Relaxed point defects in Cu6SnSi2S9 (Cc)

Each is one defect in a periodic cell, named by the atoms that it adds and removes. Nearby atoms may have rearranged, and its site needn't be the most stable one. Unless it was free, the lattice is the bulk crystal's, which may come from another functional.

Cu in place of one Sn atom (Cu37S54Si12Sn5, charge -1), loosely relaxed in r2SCAN:
108
Lattice="-9.6363 5.6049 0.0381 -9.6363 -5.6049 0.0381 0.2143 0 18.261" pbc="T T T"
Sn -4.291 1.013 0.646
Cu -7.322 -1.01 0.699
Cu -13.882 -0.917 0.738
Cu -17.07 0.913 0.718
Sn -10.727 1.003 0.653
Cu -10.553 4.786 0.707
Cu -10.613 -2.784 0.779
Cu -13.965 2.937 0.828
Cu -7.441 2.933 0.798
S -10.67 -2.632 3.101
S -13.773 -0.916 3.081
S -7.346 -0.931 3.062
S -17.065 0.855 3.076
S -13.901 2.973 3.118
S -7.469 2.962 3.096
S -10.541 4.688 3.063
S -10.641 0.878 3.172
S -4.208 0.882 3.16
Si -11.757 -0.935 3.734
Si -5.34 -0.924 3.721
Si -8.488 4.742 3.681
Cu -8.442 -2.835 3.805
Cu -14.862 0.977 3.828
Cu -8.36 0.978 3.84
Cu -1.927 0.976 3.811
Cu -11.686 2.858 3.847
Cu -5.276 2.853 3.829
S -11.694 -0.851 5.984
S -5.271 -0.855 5.967
S -8.482 4.755 5.963
S -8.484 -2.89 6.098
S -14.774 0.921 6.135
S -8.351 0.92 6.133
S -1.922 0.917 6.104
S -11.684 2.714 6.128
S -5.256 2.717 6.109
Si -9.514 -4.622 6.696
Si -12.746 0.994 6.716
Si -6.315 0.997 6.695
Cu -12.657 -2.805 6.827
Cu -6.259 -2.815 6.789
Cu -9.484 -0.953 6.846
Cu -3.057 -0.95 6.825
Cu -9.446 2.814 6.808
Cu -15.916 -0.939 6.856
S -9.384 -4.621 8.914
S -12.603 0.985 8.929
S -6.174 0.988 8.905
S -6.206 -2.916 9.046
S -12.627 -2.913 9.083
S -16.082 -1.009 9.127
S -9.66 -1.009 9.113
S -3.237 -1.011 9.091
S -9.42 2.689 9.065
Sn -13.813 -0.993 9.817
Sn -7.384 -0.994 9.779
Sn -10.595 4.614 9.794
Cu -10.478 0.919 9.931
Cu -4.051 0.92 9.909
Cu -7.335 2.704 9.948
Cu -10.539 -2.91 9.96
Cu -16.898 0.918 9.956
Cu -13.763 2.698 9.981
S -10.57 -2.973 12.245
S -10.448 0.918 12.23
S -4.02 0.916 12.208
S -7.352 2.624 12.23
S -13.744 -0.888 12.335
S -7.31 -0.886 12.299
S -16.871 0.917 12.253
S -13.785 2.622 12.265
S -10.519 4.722 12.315
Si -14.858 0.919 12.937
Si -8.426 0.923 12.881
Si -1.999 0.925 12.86
Cu -8.365 -2.838 12.988
Cu -11.478 -0.98 13.005
Cu -5.044 -0.982 12.991
Cu -11.581 2.771 13.003
Cu -5.154 2.765 12.993
Cu -8.248 4.62 12.997
S -8.361 0.85 15.12
S -1.923 0.857 15.104
S -14.796 0.852 15.156
S -8.355 -2.718 15.25
S -11.445 -0.918 15.297
S -5.026 -0.919 15.277
S -11.565 2.895 15.276
S -5.142 2.9 15.255
S -8.229 4.693 15.273
Si -2.99 -0.989 15.827
Si -9.405 -1.002 15.859
Cu -12.578 -2.797 15.988
Cu -6.166 -2.788 16.026
Si -15.846 -0.998 15.98
Cu -12.591 0.959 16.009
Cu -6.145 0.973 15.998
Cu -9.334 2.814 15.953
Cu -9.379 -4.651 16.073
S -2.839 -0.983 18.049
S -9.267 -0.993 18.074
S -15.781 -0.919 18.117
S -6.189 -2.868 18.234
S -12.491 -2.671 18.246
S -9.316 2.93 18.21
S -9.352 -4.569 18.291
S -12.801 1.03 18.266
S -6.353 1.002 18.256

Cu in place of one Sn atom (Cu37S54Si12Sn5, charge -2, atomic moments summing to 0.9 μB), loosely relaxed in r2SCAN:
108
Lattice="-9.6363 5.6049 0.0381 -9.6363 -5.6049 0.0381 0.2143 0 18.261" pbc="T T T"
Sn -10.713 1.006 0.617
Sn -4.296 1.024 0.607
Cu -7.31 -1.016 0.724
Cu -13.875 -0.911 0.743
Cu -17.092 0.933 0.738
Cu -10.608 -2.788 0.787
Cu -13.964 2.933 0.826
Cu -7.43 2.938 0.796
Cu -10.561 4.796 0.753
S -10.665 -2.634 3.101
S -13.771 -0.912 3.082
S -7.35 -0.925 3.067
S -17.07 0.857 3.086
S -4.209 0.875 3.135
S -13.892 2.969 3.125
S -7.468 2.967 3.098
S -10.545 4.687 3.084
S -10.638 0.873 3.155
Si -11.752 -0.933 3.713
Si -5.335 -0.928 3.699
Si -8.489 4.745 3.677
Cu -8.44 -2.823 3.812
Cu -14.866 0.972 3.829
Cu -8.365 0.983 3.837
Cu -1.934 0.98 3.808
Cu -11.68 2.849 3.843
Cu -5.268 2.849 3.81
S -11.692 -0.843 5.979
S -5.265 -0.845 5.957
S -8.478 4.761 5.971
S -8.481 -2.888 6.103
S -14.774 0.925 6.135
S -8.351 0.925 6.133
S -1.922 0.923 6.106
S -11.682 2.712 6.127
S -5.256 2.716 6.096
Si -9.513 -4.621 6.695
Si -12.744 0.994 6.713
Si -6.313 0.997 6.687
Cu -12.658 -2.794 6.82
Cu -6.25 -2.802 6.784
Cu -9.485 -0.949 6.842
Cu -3.056 -0.948 6.819
Cu -9.445 2.82 6.808
Cu -15.911 -0.94 6.854
S -9.383 -4.624 8.914
S -12.607 0.983 8.93
S -6.172 0.986 8.897
S -6.208 -2.91 9.042
S -12.626 -2.912 9.076
S -16.079 -1.011 9.126
S -9.656 -1.01 9.11
S -3.235 -1.011 9.087
S -9.423 2.689 9.065
Sn -13.811 -0.995 9.822
Sn -7.383 -0.989 9.784
Sn -10.597 4.613 9.801
Cu -10.481 0.916 9.93
Cu -4.05 0.921 9.906
Cu -7.336 2.7 9.946
Cu -10.538 -2.913 9.959
Cu -16.892 0.919 9.955
Cu -13.767 2.699 9.982
S -10.574 -2.983 12.243
S -10.45 0.911 12.229
S -4.026 0.912 12.204
S -7.353 2.616 12.228
S -13.747 -0.89 12.337
S -7.32 -0.89 12.301
S -16.87 0.912 12.25
S -13.788 2.619 12.266
S -10.524 4.717 12.318
Si -8.431 0.92 12.894
Si -2.008 0.918 12.872
Cu -8.369 -2.843 12.991
Cu -11.482 -0.988 13.006
Cu -5.057 -0.983 12.991
Si -14.86 0.916 12.951
Cu -11.582 2.764 13.007
Cu -5.154 2.763 13
Cu -8.247 4.614 12.997
S -8.371 0.85 15.123
S -1.925 0.852 15.101
S -8.355 -2.719 15.247
S -14.797 0.855 15.158
S -11.449 -0.915 15.293
S -5.028 -0.922 15.273
S -11.569 2.895 15.276
S -5.145 2.901 15.258
S -8.228 4.687 15.267
Si -2.995 -0.991 15.84
Si -9.411 -1.016 15.871
Cu -12.566 -2.802 15.988
Cu -6.149 -2.797 16.02
Si -15.851 -1 15.998
Cu -12.588 0.962 16.025
Cu -6.143 0.969 16.003
Cu -9.333 2.815 15.971
Cu -9.349 -4.649 16.064
S -2.853 -0.986 18.046
S -9.268 -1.008 18.066
S -15.777 -0.901 18.114
S -6.179 -2.865 18.23
S -12.496 -2.666 18.246
S -9.316 2.956 18.225
S -9.368 -4.58 18.283
S -12.788 1.03 18.281
S -6.365 0.996 18.257

Si in place of one S atom (Cu36S53Si13Sn6, charge -2), loosely relaxed in r2SCAN:
108
Lattice="-9.6363 5.6049 0.0381 -9.6363 -5.6049 0.0381 0.2143 0 18.261" pbc="T T T"
Sn -4.265 1.007 0.629
Sn -17.119 1.001 0.682
Sn -10.703 1.005 0.659
Cu -10.638 -2.696 0.823
Cu -13.799 -0.918 0.803
Cu -7.374 -0.903 0.828
Cu -13.838 2.911 0.83
Cu -7.439 2.914 0.809
Cu -10.583 4.69 0.789
S -10.678 -2.628 3.106
S -13.769 -0.922 3.099
S -7.346 -0.915 3.111
S -13.89 2.978 3.114
S -7.473 2.978 3.091
S -10.564 4.686 3.082
S -17.069 0.878 3.207
S -10.642 0.883 3.175
S -4.212 0.879 3.155
Si -5.322 -0.925 3.747
Si -11.752 -0.922 3.768
Cu -1.948 0.984 3.818
Cu -5.271 2.837 3.832
Si -8.549 4.681 3.75
Cu -8.482 -2.768 3.862
Cu -14.793 0.984 3.861
Cu -8.376 0.995 3.854
Cu -11.694 2.843 3.864
S -5.265 -0.852 5.977
S -11.685 -0.847 5.982
S -8.482 4.749 5.975
S -8.474 -2.899 6.128
S -14.767 0.935 6.131
S -8.354 0.91 6.139
S -1.929 0.912 6.097
S -11.677 2.717 6.12
S -5.265 2.711 6.091
Si -9.539 -4.616 6.73
Si -6.319 1.006 6.722
Cu -12.668 -2.78 6.791
Cu -6.233 -2.803 6.814
Cu -3.054 -0.958 6.841
Cu -15.886 -0.941 6.839
Si -12.742 1.008 6.766
Cu -9.455 2.802 6.828
Cu -9.484 -0.962 6.88
S -9.389 -4.622 8.919
S -12.62 0.928 8.899
S -6.178 1.001 8.914
S -12.661 -2.891 9.026
S -6.208 -2.933 9.063
S -16.05 -0.998 9.071
S -9.676 -1.03 9.136
S -3.253 -1.025 9.091
S -9.423 2.673 9.081
Sn -7.392 -1.002 9.771
Sn -10.613 4.601 9.782
Cu -10.508 0.905 9.924
Cu -4.031 0.936 9.899
Cu -7.319 2.754 9.935
Cu -10.608 -2.925 9.956
Cu -16.889 0.878 9.972
Cu -13.739 2.657 9.972
Sn -13.839 -1.06 10.088
S -10.531 -3.023 12.231
S -10.449 0.914 12.233
S -4.03 0.873 12.197
S -7.347 2.65 12.226
S -7.321 -0.849 12.288
S -16.893 0.98 12.25
S -13.824 2.675 12.252
S -10.534 4.692 12.297
Si -13.608 -1.034 12.536
Si -14.814 0.847 12.824
Si -2.01 0.909 12.815
Si -8.438 0.962 12.844
Cu -8.253 4.666 12.934
Cu -8.353 -2.794 12.991
Cu -11.415 -0.991 12.996
Cu -5.077 -0.985 12.969
Cu -11.634 2.749 12.969
Cu -5.177 2.739 12.964
S -8.368 0.866 15.113
S -1.955 0.852 15.07
S -14.836 0.881 15.181
S -8.237 4.688 15.241
S -8.363 -2.705 15.263
S -11.415 -0.91 15.289
S -5.049 -0.915 15.259
S -11.595 2.891 15.253
S -5.177 2.872 15.288
Si -3.008 -0.988 15.796
Cu -12.566 -2.774 15.933
Si -15.831 -0.966 15.854
Si -9.4 -0.977 15.861
Cu -9.366 2.827 15.921
Cu -9.374 -4.658 15.959
Cu -6.154 -2.79 15.962
Cu -12.617 0.944 15.962
Cu -6.181 0.947 15.994
S -2.847 -0.979 18.009
S -15.71 -0.986 18.08
S -9.257 -0.975 18.087
S -9.545 -4.597 18.229
S -12.506 -2.681 18.195
S -6.092 -2.667 18.218
S -12.758 1.004 18.238
S -9.307 2.921 18.179
S -6.334 1.005 18.261

Si in place of one S atom (Cu36S53Si13Sn6, charge -1, atomic moments summing to 0.6 μB), relaxed in r2SCAN:
108
Lattice="-9.6363 5.6049 0.0381 -9.6363 -5.6049 0.0381 0.2143 0 18.261" pbc="T T T"
Sn -4.269 1.008 0.636
Sn -17.129 1.014 0.692
Sn -10.708 1.017 0.666
Cu -10.634 -2.691 0.825
Cu -13.802 -0.916 0.809
Cu -7.373 -0.892 0.824
Cu -13.841 2.91 0.837
Cu -7.438 2.92 0.811
Cu -10.585 4.688 0.794
S -10.677 -2.628 3.106
S -13.772 -0.92 3.102
S -7.349 -0.913 3.106
S -4.212 0.881 3.15
S -13.891 2.976 3.119
S -7.47 2.977 3.091
S -10.566 4.685 3.085
S -17.068 0.88 3.204
S -10.642 0.885 3.177
Si -5.325 -0.926 3.741
Si -8.549 4.679 3.743
Si -11.753 -0.924 3.762
Cu -1.947 0.986 3.816
Cu -5.269 2.837 3.83
Cu -8.482 -2.766 3.86
Cu -14.794 0.984 3.864
Cu -8.376 0.997 3.852
Cu -11.695 2.843 3.87
S -11.685 -0.851 5.982
S -5.264 -0.851 5.973
S -8.483 4.747 5.97
S -8.471 -2.898 6.126
S -14.772 0.927 6.138
S -8.357 0.91 6.137
S -1.926 0.901 6.093
S -11.68 2.711 6.129
S -5.268 2.709 6.09
Si -9.535 -4.618 6.715
Si -6.321 1.002 6.71
Cu -12.666 -2.794 6.76
Cu -6.231 -2.803 6.808
Cu -3.055 -0.961 6.839
Cu -15.893 -0.949 6.837
Si -12.744 0.997 6.752
Cu -9.453 2.802 6.823
Cu -9.483 -0.962 6.875
S -9.384 -4.629 8.911
S -12.616 0.947 8.909
S -6.179 0.999 8.91
S -12.647 -2.895 9.001
S -6.208 -2.935 9.058
S -16.061 -1.001 9.076
S -9.678 -1.029 9.132
S -3.254 -1.015 9.091
S -9.418 2.672 9.08
Sn -7.391 -1.003 9.748
Sn -10.61 4.601 9.765
Cu -10.596 -2.934 9.937
Cu -10.499 0.908 9.921
Cu -4.034 0.949 9.885
Cu -7.32 2.744 9.938
Sn -13.826 -1.032 9.987
Cu -16.895 0.884 9.97
Cu -13.747 2.675 9.97
S -10.531 -3.038 12.212
S -10.467 0.9 12.232
S -4.015 0.873 12.185
S -7.353 2.642 12.23
S -7.322 -0.86 12.28
S -16.889 0.96 12.252
S -13.807 2.669 12.252
S -10.527 4.691 12.295
Si -13.631 -1.036 12.497
Si -2 0.891 12.835
Si -14.826 0.887 12.863
Si -8.44 0.935 12.863
Cu -8.359 -2.809 12.984
Cu -11.392 -1.05 13.003
Cu -5.079 -0.986 12.971
Cu -5.172 2.674 13.02
Cu -11.618 2.756 12.978
Cu -8.259 4.657 12.954
S -8.37 0.868 15.117
S -1.95 0.851 15.078
S -14.837 0.902 15.19
S -8.367 -2.702 15.258
S -11.426 -0.908 15.3
S -5.047 -0.907 15.258
S -11.593 2.894 15.257
S -5.161 2.9 15.3
S -8.241 4.694 15.251
Si -3.008 -0.988 15.81
Si -9.403 -0.977 15.868
Si -15.841 -0.944 15.874
Cu -9.367 2.828 15.929
Cu -9.372 -4.651 15.972
Cu -12.554 -2.784 15.954
Cu -6.162 -2.771 15.974
Cu -12.618 0.955 15.971
Cu -6.166 0.964 15.991
S -2.852 -0.979 18.016
S -15.713 -0.972 18.088
S -9.264 -0.966 18.078
S -9.549 -4.597 18.237
S -12.508 -2.681 18.21
S -6.094 -2.661 18.225
S -12.762 1.004 18.244
S -9.305 2.924 18.183
S -6.334 1.016 18.251

Si in place of one Cu atom (Cu35S54Si13Sn6, charge +3), loosely relaxed in r2SCAN:
108
Lattice="-9.6363 5.6049 0.0381 -9.6363 -5.6049 0.0381 0.2143 0 18.261" pbc="T T T"
Sn -10.706 1.009 0.644
Sn -4.284 1.015 0.617
Sn -17.137 1.016 0.658
Cu -10.644 -2.701 0.828
Cu -13.801 -0.922 0.814
Cu -7.381 -0.922 0.79
Cu -13.863 2.894 0.835
Cu -7.428 2.898 0.843
Cu -10.595 4.684 0.798
S -10.671 -2.651 3.105
S -13.776 -0.928 3.105
S -7.359 -0.918 3.084
S -4.217 0.888 3.142
S -7.465 2.949 3.128
S -13.888 2.967 3.111
S -10.562 4.691 3.089
S -17.054 0.876 3.181
S -10.634 0.87 3.166
Si -11.748 -0.937 3.711
Si -5.327 -0.924 3.687
Si -8.535 4.679 3.697
Cu -8.472 -2.77 3.83
Cu -14.788 0.982 3.85
Cu -1.959 0.978 3.806
Cu -11.69 2.843 3.821
Cu -8.381 0.967 3.876
Cu -5.269 2.847 3.856
S -5.258 -0.845 5.949
S -11.691 -0.848 5.978
S -8.484 4.776 5.976
S -8.452 -2.874 6.113
S -14.771 0.916 6.136
S -1.941 0.915 6.1
S -11.677 2.723 6.093
S -5.246 2.721 6.138
S -8.351 0.898 6.178
Si -9.538 -4.586 6.589
Si -12.732 1.003 6.661
Si -6.296 0.981 6.696
Cu -9.458 2.804 6.745
Cu -12.651 -2.814 6.801
Cu -6.199 -2.799 6.761
Cu -9.498 -0.978 6.828
Cu -3.069 -0.967 6.785
Cu -15.912 -0.935 6.853
S -12.535 1.009 8.88
S -6.143 1 8.923
S -9.491 -4.564 9.038
S -6.223 -2.988 9.002
S -3.256 -1.032 9.046
S -9.381 2.69 9.005
S -12.59 -2.871 9.109
S -16.108 -1.021 9.108
S -9.658 -1.104 9.157
Si -10.613 -2.868 9.918
Sn -7.217 -1.025 9.876
Sn -13.872 -0.786 9.885
Cu -10.442 0.927 9.912
Cu -4.006 0.895 9.904
Cu -13.78 2.658 9.944
Sn -10.672 4.47 9.891
Cu -16.936 0.897 9.987
Cu -7.327 2.692 9.951
S -10.564 -2.93 12.121
S -10.438 0.934 12.2
S -4.046 0.934 12.181
S -13.784 2.624 12.238
S -7.352 2.644 12.226
S -16.885 0.921 12.269
S -13.764 -0.89 12.376
S -7.306 -0.871 12.352
S -10.514 4.71 12.373
Si -2.063 0.851 12.869
Si -8.428 0.957 12.908
Cu -8.362 -2.807 12.978
Cu -5.042 -0.985 12.982
Cu -11.492 -0.93 12.974
Si -14.87 0.949 12.959
Cu -11.596 2.753 13.02
Cu -5.174 2.778 13.014
Cu -8.236 4.622 13.022
S -8.375 0.864 15.122
S -1.94 0.882 15.062
S -8.386 -2.719 15.231
S -11.462 -0.926 15.24
S -14.801 0.865 15.166
S -5.038 -0.902 15.25
S -11.575 2.885 15.279
S -5.153 2.892 15.263
S -8.25 4.688 15.288
Si -9.43 -0.988 15.847
Si -3.008 -1.007 15.837
Cu -6.166 -2.783 15.924
Si -15.854 -0.995 15.903
Cu -9.372 -4.645 15.997
Cu -12.566 -2.789 15.96
Cu -12.583 0.937 15.997
Cu -6.165 0.966 15.997
Cu -9.354 2.809 15.968
S -9.289 -0.989 18.037
S -2.859 -0.987 18.027
S -15.708 -0.986 18.097
S -9.566 -4.602 18.245
S -12.508 -2.678 18.204
S -6.093 -2.673 18.173
S -6.35 1.003 18.247
S -9.292 2.924 18.216
S -12.767 0.997 18.251

Si in place of one Cu atom (Cu35S54Si13Sn6, charge +1), loosely relaxed in r2SCAN:
108
Lattice="-9.6363 5.6049 0.0381 -9.6363 -5.6049 0.0381 0.2143 0 18.261" pbc="T T T"
Sn -4.3 1.025 0.64
Sn -17.145 1.033 0.65
Sn -10.721 1.037 0.678
Cu -10.662 -2.667 0.814
Cu -13.805 -0.897 0.826
Cu -7.385 -0.891 0.795
Cu -13.882 2.945 0.834
Cu -7.418 2.923 0.789
Cu -10.594 4.701 0.77
S -10.553 4.647 3.048
S -10.66 -2.657 3.092
S -13.764 -0.949 3.127
S -7.338 -0.934 3.08
S -17.048 0.826 3.144
S -4.203 0.857 3.148
S -7.423 2.886 3.056
S -13.88 2.954 3.112
S -10.629 0.847 3.192
Si -8.516 4.596 3.634
Si -5.318 -0.948 3.716
Cu -8.453 -2.799 3.81
Si -11.741 -0.966 3.754
Cu -1.915 0.963 3.785
Cu -11.685 2.816 3.848
Cu -8.359 0.949 3.894
Cu -14.778 0.975 3.858
Cu -5.252 2.818 3.892
S -8.422 4.637 5.829
S -11.685 -0.892 6.014
S -5.236 -0.896 5.964
S -8.432 -2.954 6.055
S -14.761 0.875 6.141
S -1.882 0.865 6.061
S -11.655 2.679 6.112
S -8.348 0.8 6.194
S -5.194 2.626 6.161
Si -9.446 -4.742 6.536
Si -6.297 0.918 6.723
Si -12.724 0.97 6.696
Cu -6.216 -2.849 6.753
Cu -15.837 -1.024 6.814
Cu -3.021 -0.99 6.785
Cu -9.404 2.734 6.786
Cu -12.564 -2.893 6.896
Cu -9.489 -1.1 6.902
S -9.051 -4.93 8.611
S -6.199 0.943 8.946
S -12.569 1.001 8.913
S -6.155 -2.922 9.007
S -3.201 -0.977 9.05
S -16.102 -1.066 9.082
S -9.45 2.634 9.051
S -12.593 -2.87 9.205
S -9.75 -1.247 9.252
Sn -10.547 4.669 9.737
Sn -7.375 -1.071 9.831
Sn -13.869 -0.881 9.834
Cu -10.461 0.818 9.916
Cu -4.081 0.888 9.909
Cu -13.706 2.726 9.946
Cu -7.371 2.681 9.942
Cu -16.704 0.899 10.002
Si -10.608 -3.217 10.191
S -16.938 0.994 12.247
S -10.47 1.013 12.21
S -4.07 0.962 12.205
S -13.808 2.69 12.233
S -7.378 2.684 12.221
S -7.359 -0.833 12.324
S -10.538 4.828 12.295
S -10.751 -2.742 12.434
S -13.82 -0.798 12.353
Si -14.916 1.024 12.925
Si -8.458 0.998 12.896
Si -2.076 0.957 12.901
Cu -8.455 -2.763 12.976
Cu -5.083 -0.947 12.967
Cu -5.176 2.826 12.971
Cu -11.585 2.881 12.981
Cu -8.288 4.671 12.983
Cu -11.608 -0.704 13.107
S -14.827 0.91 15.148
S -8.387 0.898 15.121
S -1.97 0.899 15.109
S -8.406 -2.665 15.248
S -5.059 -0.878 15.24
S -11.594 2.944 15.244
S -5.17 2.934 15.231
S -8.265 4.727 15.258
S -11.495 -0.844 15.361
Si -3.031 -0.96 15.824
Cu -6.173 -2.752 15.921
Si -15.869 -0.954 15.871
Si -9.447 -0.94 15.875
Cu -9.373 2.847 15.932
Cu -9.371 -4.607 15.999
Cu -12.593 -2.761 15.96
Cu -6.163 1.003 15.97
Cu -12.602 1.05 16.032
S -2.87 -0.956 18.017
S -15.711 -0.955 18.069
S -9.287 -0.948 18.071
S -9.578 -4.575 18.24
S -12.534 -2.663 18.215
S -6.106 -2.65 18.173
S -6.35 1.012 18.213
S -9.302 2.932 18.183
S -12.787 1.036 18.284

Si in place of one Cu atom (Cu35S54Si13Sn6, charge +2, atomic moments summing to 0.7 μB), loosely relaxed in r2SCAN:
108
Lattice="-9.6363 5.6049 0.0381 -9.6363 -5.6049 0.0381 0.2143 0 18.261" pbc="T T T"
Sn -4.284 1.02 0.622
Sn -17.138 1.024 0.662
Sn -10.708 1.012 0.651
Cu -10.648 -2.693 0.826
Cu -13.803 -0.918 0.814
Cu -7.386 -0.903 0.813
Cu -13.861 2.918 0.821
Cu -7.434 2.905 0.841
Cu -10.591 4.7 0.765
S -10.665 -2.644 3.103
S -13.764 -0.928 3.106
S -7.358 -0.914 3.104
S -4.214 0.889 3.146
S -13.891 2.98 3.1
S -7.462 2.954 3.125
S -10.559 4.693 3.055
S -17.048 0.876 3.176
S -10.621 0.871 3.164
Si -11.738 -0.932 3.726
Si -5.325 -0.921 3.705
Si -8.541 4.682 3.688
Cu -8.469 -2.778 3.841
Cu -14.773 0.989 3.841
Cu -1.95 0.975 3.793
Cu -11.687 2.845 3.791
Cu -8.372 0.98 3.9
Cu -5.264 2.85 3.862
S -8.477 4.768 5.947
S -11.678 -0.839 5.975
S -5.242 -0.841 5.964
S -8.442 -2.887 6.12
S -14.747 0.93 6.124
S -1.922 0.897 6.085
S -11.657 2.74 6.054
S -5.225 2.73 6.144
S -8.334 0.898 6.2
Si -9.525 -4.603 6.594
Si -12.708 1.032 6.687
Si -6.277 0.992 6.711
Cu -12.619 -2.812 6.792
Cu -6.187 -2.8 6.778
Cu -9.49 -0.987 6.829
Cu -3.046 -0.975 6.819
Cu -15.879 -0.919 6.839
Cu -9.454 2.81 6.752
S -12.537 0.981 8.845
S -6.142 1.025 8.936
S -9.439 -4.602 9.026
S -6.201 -2.979 9.019
S -16.318 -0.965 9.04
S -9.414 2.642 9.01
S -12.52 -2.972 9.079
S -3.26 -1.072 9.073
S -9.655 -1.127 9.163
Si -10.608 -2.924 9.873
Sn -7.218 -1.021 9.854
Sn -14.012 -0.87 9.862
Cu -10.475 0.887 9.906
Cu -4.012 0.863 9.913
Cu -7.344 2.708 9.942
Sn -10.662 4.458 9.864
Cu -16.928 0.946 10.038
Cu -13.756 2.586 9.957
S -10.567 -2.935 12.094
S -10.438 0.931 12.195
S -4.054 0.942 12.184
S -7.351 2.645 12.222
S -7.31 -0.869 12.336
S -16.872 0.932 12.307
S -13.791 2.621 12.255
S -10.516 4.714 12.351
S -13.772 -0.869 12.485
Si -2.061 0.86 12.843
Si -8.43 0.958 12.895
Cu -8.362 -2.799 12.978
Cu -5.043 -0.987 12.973
Cu -11.494 -0.922 12.975
Si -14.849 0.932 13
Cu -11.598 2.755 13.006
Cu -5.188 2.78 13.033
Cu -8.231 4.622 13.015
S -1.943 0.886 15.046
S -8.375 0.867 15.117
S -8.394 -2.708 15.234
S -11.461 -0.919 15.248
S -5.042 -0.9 15.246
S -14.82 0.888 15.216
S -11.583 2.889 15.27
S -5.169 2.889 15.294
S -8.251 4.685 15.286
Si -9.434 -0.978 15.85
Si -3.01 -0.998 15.821
Cu -6.185 -2.761 15.942
Si -15.856 -0.988 15.913
Cu -9.375 -4.648 15.976
Cu -12.571 -2.783 15.954
Cu -12.59 0.942 16.002
Cu -6.173 0.954 16.001
Cu -9.363 2.808 15.956
S -9.288 -0.979 18.042
S -2.855 -0.973 18.012
S -15.715 -0.979 18.109
S -9.56 -4.585 18.226
S -12.512 -2.676 18.202
S -6.103 -2.654 18.191
S -9.295 2.924 18.205
S -12.769 1.007 18.259
S -6.349 1.009 18.253

Sn in place of one S atom (Cu36S53Si12Sn7, charge -2), loosely relaxed in r2SCAN:
108
Lattice="-9.6363 5.6049 0.0381 -9.6363 -5.6049 0.0381 0.2143 0 18.261" pbc="T T T"
Sn -4.231 1.015 0.65
Cu -10.602 -2.677 0.683
Sn -17.089 0.993 0.681
Sn -10.65 1.059 0.656
Cu -7.337 -0.917 0.773
Cu -13.824 2.904 0.848
Cu -7.391 2.938 0.806
Cu -10.542 4.704 0.816
Cu -13.691 -0.902 0.853
S -10.609 -2.693 2.943
S -13.655 -0.923 3.133
S -7.318 -0.935 3.061
S -10.578 0.883 3.135
S -13.85 2.974 3.132
S -7.392 2.978 3.08
S -10.519 4.658 3.092
S -16.972 0.822 3.174
S -4.182 0.881 3.158
Cu -8.451 -2.835 3.691
Si -5.306 -0.93 3.737
Si -8.499 4.657 3.737
Si -11.578 -0.979 3.794
Cu -8.333 0.996 3.755
Cu -1.884 0.996 3.786
Cu -5.189 2.862 3.842
Cu -14.703 0.959 3.93
Cu -11.638 2.799 3.919
S -8.447 -3.038 5.96
S -5.321 -0.825 5.963
S -8.384 0.964 6.032
S -8.457 4.709 5.972
S -1.934 0.817 6.065
S -5.324 2.702 6.116
S -14.853 1.057 6.2
S -11.749 2.826 6.187
Sn -11.802 -1.162 6.351
Si -9.552 -4.678 6.695
Cu -9.038 -1.053 6.676
Si -6.385 1.007 6.742
Cu -9.518 2.798 6.814
Cu -6.354 -2.692 6.877
Cu -15.874 -0.883 6.894
Cu -3.185 -0.898 6.872
Si -12.809 1.103 6.853
Cu -12.928 -3.248 7.087
S -10.24 -0.974 8.512
S -9.403 -4.615 8.883
S -6.348 0.863 8.879
S -6.439 -2.694 9.113
S -3.332 -1.008 9.123
S -12.834 1.214 9.11
S -9.43 2.686 9.07
S -16.107 -0.998 9.154
S -12.817 -3.106 9.32
Sn -13.811 -0.976 9.742
Sn -10.659 4.604 9.736
Cu -10.604 -2.848 9.804
Cu -10.631 0.928 9.802
Cu -16.857 0.982 9.913
Cu -7.32 2.672 9.922
Sn -8.008 -0.966 9.968
Cu -4.325 0.76 10.031
Cu -14.064 2.868 10.105
S -10.518 -2.97 12.16
S -16.852 0.943 12.24
S -10.35 0.893 12.157
S -7.325 2.626 12.221
S -13.723 -0.863 12.291
S -4.004 0.91 12.305
S -13.746 2.647 12.341
S -10.5 4.728 12.269
S -7.154 -0.863 12.564
Si -1.957 0.936 12.822
Cu -11.423 -0.973 12.92
Si -14.839 0.928 12.89
Si -8.327 0.881 12.907
Cu -8.225 4.624 12.922
Cu -8.35 -2.799 12.979
Cu -11.486 2.719 12.955
Cu -5.138 2.804 12.959
Cu -4.933 -0.981 13.116
S -14.767 0.844 15.135
S -1.89 0.861 15.076
S -11.419 -0.912 15.221
S -8.378 0.901 15.154
S -11.551 2.904 15.243
S -5.129 2.893 15.233
S -8.202 4.696 15.22
S -8.347 -2.712 15.271
S -4.988 -0.9 15.375
Si -9.39 -0.972 15.833
Si -2.943 -0.979 15.845
Cu -9.34 -4.666 15.949
Cu -12.525 -2.787 15.909
Cu -6.121 -2.815 15.933
Si -15.816 -0.989 15.861
Cu -9.35 2.853 15.923
Cu -12.544 0.953 15.967
Cu -6.163 0.988 15.997
S -9.247 -0.946 18.02
S -15.643 -0.971 18.061
S -2.794 -0.982 18.056
S -9.501 -4.611 18.202
S -12.5 -2.677 18.162
S -6.061 -2.692 18.188
S -12.711 1.019 18.227
S -9.245 2.968 18.162
S -6.299 1.02 18.257
